Relaxed structures: Fm-3m LiCl(100) on Fm-3m Li2Te(110)

9 cells of LiCl(100) on 4 of Li2Te(110), with [01-2] along [1-1-1]; the film is strained by +4.2% and −1.8% in the plane and −0.7% along its normal. The learned potential PET-MAD placed the film on the substrate, for up to three pairs of terminations. DFT then relaxed up to 6 Å on each side of the interface, with the rest of the substrate held and the rest of the film rigid, and the same atoms of each slab alone.

The interface (72 Cl, 136 Li and 32 Te atoms), relaxed in r2SCAN+rVV10:
240
Lattice="9.1698 6.484 0 -9.1698 6.484 0 0 0 50.4" pbc="T T F"
Te -2.284 3.242 6.849
Te 2.301 3.243 6.849
Te -2.284 9.726 6.849
Te 2.301 9.726 6.849
Li 0.009 1.809 7.021
Li -4.578 4.674 7.023
Li 0.006 4.674 7.023
Li 4.591 4.674 7.023
Li -4.576 8.293 7.021
Li 0.009 8.293 7.021
Li 4.594 8.293 7.021
Li 0.006 11.158 7.023
Li -2.291 1.647 9.127
Li 2.294 1.647 9.127
Li -2.292 4.837 9.122
Li 2.293 4.837 9.122
Te -9.167 6.484 9.11
Te -4.582 6.484 9.11
Te 0.003 6.484 9.11
Te 4.587 6.484 9.11
Li -2.291 8.131 9.127
Li 2.294 8.131 9.127
Li -2.292 11.321 9.122
Li 2.293 11.321 9.122
Li 0 1.621 11.417
Te -2.292 3.242 11.417
Te 2.292 3.242 11.417
Li -4.585 4.863 11.417
Li 0 4.863 11.417
Li 4.585 4.863 11.417
Li -4.585 8.105 11.417
Li 0 8.105 11.417
Li 4.585 8.105 11.417
Te -2.292 9.726 11.417
Te 2.292 9.726 11.417
Li 0 11.347 11.417
Te 0 0 13.709
Li -2.292 1.621 13.709
Li 2.292 1.621 13.709
Li -6.877 4.863 13.709
Li -2.292 4.863 13.709
Li 2.292 4.863 13.709
Li 6.877 4.863 13.709
Te -4.585 6.484 13.709
Te 0 6.484 13.709
Te 4.585 6.484 13.709
Li -2.292 8.105 13.709
Li 2.292 8.105 13.709
Li 0 1.621 16.002
Te -2.292 3.242 16.002
Te 2.292 3.242 16.002
Li -4.585 4.863 16.002
Li 0 4.863 16.002
Li 4.585 4.863 16.002
Li -4.585 8.105 16.002
Li 0 8.105 16.002
Li 4.585 8.105 16.002
Te -2.292 9.726 16.002
Te 2.292 9.726 16.002
Li 0 11.347 16.002
Te 0 0 18.294
Li -2.292 1.621 18.294
Li 2.292 1.621 18.294
Li -6.877 4.863 18.294
Li -2.292 4.863 18.294
Li 2.292 4.863 18.294
Li 6.877 4.863 18.294
Te -4.585 6.484 18.294
Te 0 6.484 18.294
Te 4.585 6.484 18.294
Li -2.292 8.105 18.294
Li 2.292 8.105 18.294
Li 4.592 8.136 20.53
Li 0.04 1.623 20.56
Te -2.271 3.247 20.6
Li -4.588 4.854 20.568
Li 0.024 4.871 20.585
Li 4.611 4.855 20.566
Li -4.549 8.058 20.59
Li -0.058 8.088 20.568
Te -2.296 9.72 20.589
Te 2.271 9.73 20.603
Li -0.022 11.351 20.578
Te 2.32 3.245 20.654
Li 2.281 7.841 22.498
Li 6.904 7.826 22.513
Li -6.833 7.841 22.626
Li -2.296 4.995 22.78
Te -4.588 6.376 22.824
Te -0.014 6.458 22.828
Te 4.599 6.499 22.765
Te 0.012 12.956 22.81
Li 6.8 4.81 22.948
Li 2.303 4.993 22.869
Li -2.345 8.133 22.894
Li 2.224 11.373 22.89
Cl -2.928 9.719 24.7
Li 4.815 6.496 25.589
Li 0.543 0.453 25.664
Li -0.121 5.593 25.7
Cl 1.473 10.879 25.741
Cl 0.187 2.97 25.848
Li -3.399 7.541 25.784
Li -5.201 4.896 25.914
Cl -2.67 5.117 25.898
Cl 2.494 5.64 25.909
Cl 4.359 8.84 25.942
Cl 7.258 6.577 26.008
Cl -5.876 7.521 26.007
Li -0.967 10.303 25.956
Cl -0.431 7.955 26.135
Li -2.269 2.579 26.162
Li 2.493 3.261 26.234
Li 1.906 8.435 26.156
Cl -5.272 4.837 28.443
Li -2.679 5.176 28.406
Li 2.389 5.832 28.443
Li 7.416 6.538 28.422
Cl -8.378 6.934 28.435
Li -5.832 7.31 28.431
Cl -3.244 7.727 28.383
Li 4.404 8.734 28.448
Cl -1.204 10.534 28.42
Li 1.387 10.964 28.424
Cl -2.256 2.628 28.529
Li 0.247 2.964 28.453
Cl 2.889 3.336 28.543
Cl -0.148 5.454 28.499
Cl 4.901 6.161 28.479
Li -0.669 7.958 28.478
Cl 1.932 8.387 28.539
Li -3.719 10.2 28.621
Li -2.218 2.616 30.998
Cl 0.329 2.976 30.998
Li 2.876 3.337 30.998
Li -5.275 4.778 30.998
Cl -2.728 5.138 30.998
Li -0.181 5.498 30.998
Cl 2.366 5.858 30.998
Li 4.914 6.218 30.998
Cl 7.461 6.579 30.998
Li -8.332 6.939 30.998
Cl -5.784 7.299 30.998
Li -3.237 7.659 30.998
Cl -0.69 8.02 30.998
Li 1.857 8.38 30.998
Cl 4.404 8.74 30.998
Cl -3.747 10.181 30.998
Li -1.199 10.541 30.998
Cl 1.348 10.901 30.998
Cl -2.218 2.616 33.522
Li 0.329 2.976 33.522
Cl 2.876 3.337 33.522
Cl -5.275 4.778 33.522
Li -2.728 5.138 33.522
Cl -0.181 5.498 33.522
Li 2.366 5.858 33.522
Cl 4.914 6.218 33.522
Li 7.461 6.579 33.522
Cl -8.332 6.939 33.522
Li -5.784 7.299 33.522
Cl -3.237 7.659 33.522
Li -0.69 8.02 33.522
Cl 1.857 8.38 33.522
Li 4.404 8.74 33.522
Li -3.747 10.181 33.522
Cl -1.199 10.541 33.522
Li 1.348 10.901 33.522
Li -2.218 2.616 36.047
Cl 0.329 2.976 36.047
Li 2.876 3.337 36.047
Li -5.275 4.778 36.047
Cl -2.728 5.138 36.047
Li -0.181 5.498 36.047
Cl 2.366 5.858 36.047
Li 4.914 6.218 36.047
Cl 7.461 6.579 36.047
Li -8.332 6.939 36.047
Cl -5.784 7.299 36.047
Li -3.237 7.659 36.047
Cl -0.69 8.02 36.047
Li 1.857 8.38 36.047
Cl 4.404 8.74 36.047
Cl -3.747 10.181 36.047
Li -1.199 10.541 36.047
Cl 1.348 10.901 36.047
Cl -2.218 2.616 38.571
Li 0.329 2.976 38.571
Cl 2.876 3.337 38.571
Cl -5.275 4.778 38.571
Li -2.728 5.138 38.571
Cl -0.181 5.498 38.571
Li 2.366 5.858 38.571
Cl 4.914 6.218 38.571
Li 7.461 6.579 38.571
Cl -8.332 6.939 38.571
Li -5.784 7.299 38.571
Cl -3.237 7.659 38.571
Li -0.69 8.02 38.571
Cl 1.857 8.38 38.571
Li 4.404 8.74 38.571
Li -3.747 10.181 38.571
Cl -1.199 10.541 38.571
Li 1.348 10.901 38.571
Li -2.207 2.624 41.133
Cl 0.329 2.976 41.067
Li 2.887 3.345 41.133
Li -5.264 4.785 41.133
Cl -2.728 5.137 41.067
Li -0.17 5.506 41.133
Cl 2.366 5.858 41.067
Li 4.925 6.226 41.133
Cl 7.46 6.578 41.067
Li -8.321 6.947 41.133
Cl -5.785 7.299 41.067
Li -3.226 7.667 41.133
Cl -0.69 8.019 41.067
Li 1.868 8.388 41.133
Cl 4.404 8.74 41.067
Cl -3.747 10.181 41.067
Li -1.189 10.549 41.133
Cl 1.347 10.901 41.067
Li 0.331 2.981 43.48
Li -2.726 5.143 43.48
Li 2.368 5.863 43.48
Li 7.463 6.584 43.48
Li -5.782 7.304 43.48
Li -0.688 8.024 43.48
Li 4.406 8.745 43.48
Li -3.745 10.186 43.48
Li 1.35 10.906 43.48
Cl -2.216 2.616 43.653
Cl 2.878 3.337 43.653
Cl -5.273 4.778 43.653
Cl -0.179 5.498 43.653
Cl 4.916 6.219 43.653
Cl -8.329 6.939 43.653
Cl -3.235 7.66 43.653
Cl 1.859 8.38 43.653
Cl -1.197 10.541 43.653

The strained slab of Fm-3m LiCl(100) alone (72 Cl and 72 Li atoms), relaxed in r2SCAN+rVV10:
144
Lattice="9.1698 6.484 0 -9.1698 6.484 0 0 0 32" pbc="T T F"
Cl 0.341 2.959 7.131
Cl -2.716 5.116 7.132
Cl 2.373 5.844 7.132
Cl 7.473 6.555 7.132
Cl -5.769 7.279 7.135
Cl -0.687 8.008 7.13
Cl 4.421 8.721 7.132
Cl -3.742 10.161 7.134
Cl 1.364 10.881 7.132
Li -2.197 2.588 7.314
Li 2.881 3.322 7.313
Li -5.246 4.739 7.312
Li -0.181 5.495 7.309
Li 4.911 6.207 7.314
Li -8.318 6.916 7.313
Li -3.251 7.644 7.311
Li 1.852 8.373 7.312
Li -1.202 10.525 7.313
Li 0.342 2.958 9.64
Li -2.714 5.124 9.642
Li 2.378 5.846 9.644
Li 7.467 6.56 9.648
Li -5.775 7.281 9.642
Li 4.415 8.729 9.646
Li -3.738 10.163 9.64
Li 1.361 10.884 9.639
Cl -2.204 2.597 9.718
Cl 2.884 3.319 9.718
Cl -5.262 4.758 9.718
Cl -0.172 5.482 9.718
Cl 4.924 6.199 9.718
Cl -8.32 6.917 9.717
Cl -3.228 7.64 9.72
Li -0.685 8.005 9.652
Cl 1.867 8.363 9.718
Cl -1.19 10.523 9.717
Li -2.209 2.598 12.215
Cl 0.338 2.958 12.215
Li 2.885 3.318 12.215
Li -5.266 4.759 12.215
Cl -2.718 5.119 12.215
Li -0.171 5.479 12.215
Cl 2.376 5.84 12.215
Li 4.923 6.2 12.215
Cl 7.47 6.56 12.215
Li -8.322 6.92 12.215
Cl -5.775 7.281 12.215
Li -3.228 7.641 12.215
Cl -0.681 8.001 12.215
Li 1.866 8.361 12.215
Cl 4.414 8.722 12.215
Cl -3.737 10.162 12.215
Li -1.19 10.523 12.215
Cl 1.357 10.883 12.215
Cl -2.209 2.598 14.74
Li 0.338 2.958 14.74
Cl 2.885 3.318 14.74
Cl -5.266 4.759 14.74
Li -2.718 5.119 14.74
Cl -0.171 5.479 14.74
Li 2.376 5.84 14.74
Cl 4.923 6.2 14.74
Li 7.47 6.56 14.74
Cl -8.322 6.92 14.74
Li -5.775 7.281 14.74
Cl -3.228 7.641 14.74
Li -0.681 8.001 14.74
Cl 1.866 8.361 14.74
Li 4.414 8.722 14.74
Li -3.737 10.162 14.74
Cl -1.19 10.523 14.74
Li 1.357 10.883 14.74
Li -2.209 2.598 17.264
Cl 0.338 2.958 17.264
Li 2.885 3.318 17.264
Li -5.266 4.759 17.264
Cl -2.718 5.119 17.264
Li -0.171 5.479 17.264
Cl 2.376 5.84 17.264
Li 4.923 6.2 17.264
Cl 7.47 6.56 17.264
Li -8.322 6.92 17.264
Cl -5.775 7.281 17.264
Li -3.228 7.641 17.264
Cl -0.681 8.001 17.264
Li 1.866 8.361 17.264
Cl 4.414 8.722 17.264
Cl -3.737 10.162 17.264
Li -1.19 10.523 17.264
Cl 1.357 10.883 17.264
Cl -2.209 2.598 19.789
Li 0.338 2.958 19.789
Cl 2.885 3.318 19.789
Cl -5.266 4.759 19.789
Li -2.718 5.119 19.789
Cl -0.171 5.479 19.789
Li 2.376 5.84 19.789
Cl 4.923 6.2 19.789
Li 7.47 6.56 19.789
Cl -8.322 6.92 19.789
Li -5.775 7.281 19.789
Cl -3.228 7.641 19.789
Li -0.681 8.001 19.789
Cl 1.866 8.361 19.789
Li 4.414 8.722 19.789
Li -3.737 10.162 19.789
Cl -1.19 10.523 19.789
Li 1.357 10.883 19.789
Cl 0.338 2.957 22.285
Cl -2.719 5.119 22.285
Cl 2.376 5.839 22.285
Cl 7.47 6.56 22.285
Cl -5.775 7.28 22.285
Cl -0.681 8.001 22.285
Cl 4.413 8.721 22.285
Cl -3.738 10.162 22.285
Cl 1.357 10.882 22.285
Li -2.198 2.606 22.35
Li 2.896 3.326 22.35
Li -5.255 4.767 22.35
Li -0.16 5.487 22.35
Li 4.934 6.208 22.35
Li -8.311 6.928 22.35
Li -3.217 7.649 22.35
Li 1.877 8.369 22.35
Li -1.179 10.53 22.35
Li 0.34 2.963 24.698
Li -2.716 5.124 24.698
Li 2.378 5.844 24.698
Li 7.472 6.565 24.698
Li -5.773 7.285 24.698
Li -0.679 8.006 24.698
Li 4.416 8.726 24.698
Li -3.735 10.167 24.698
Li 1.359 10.888 24.698
Cl -2.207 2.598 24.87
Cl 2.888 3.318 24.87
Cl -5.263 4.759 24.87
Cl -0.169 5.48 24.87
Cl 4.925 6.2 24.87
Cl -8.32 6.92 24.87
Cl -3.226 7.641 24.87
Cl 1.869 8.361 24.87
Cl -1.188 10.523 24.87
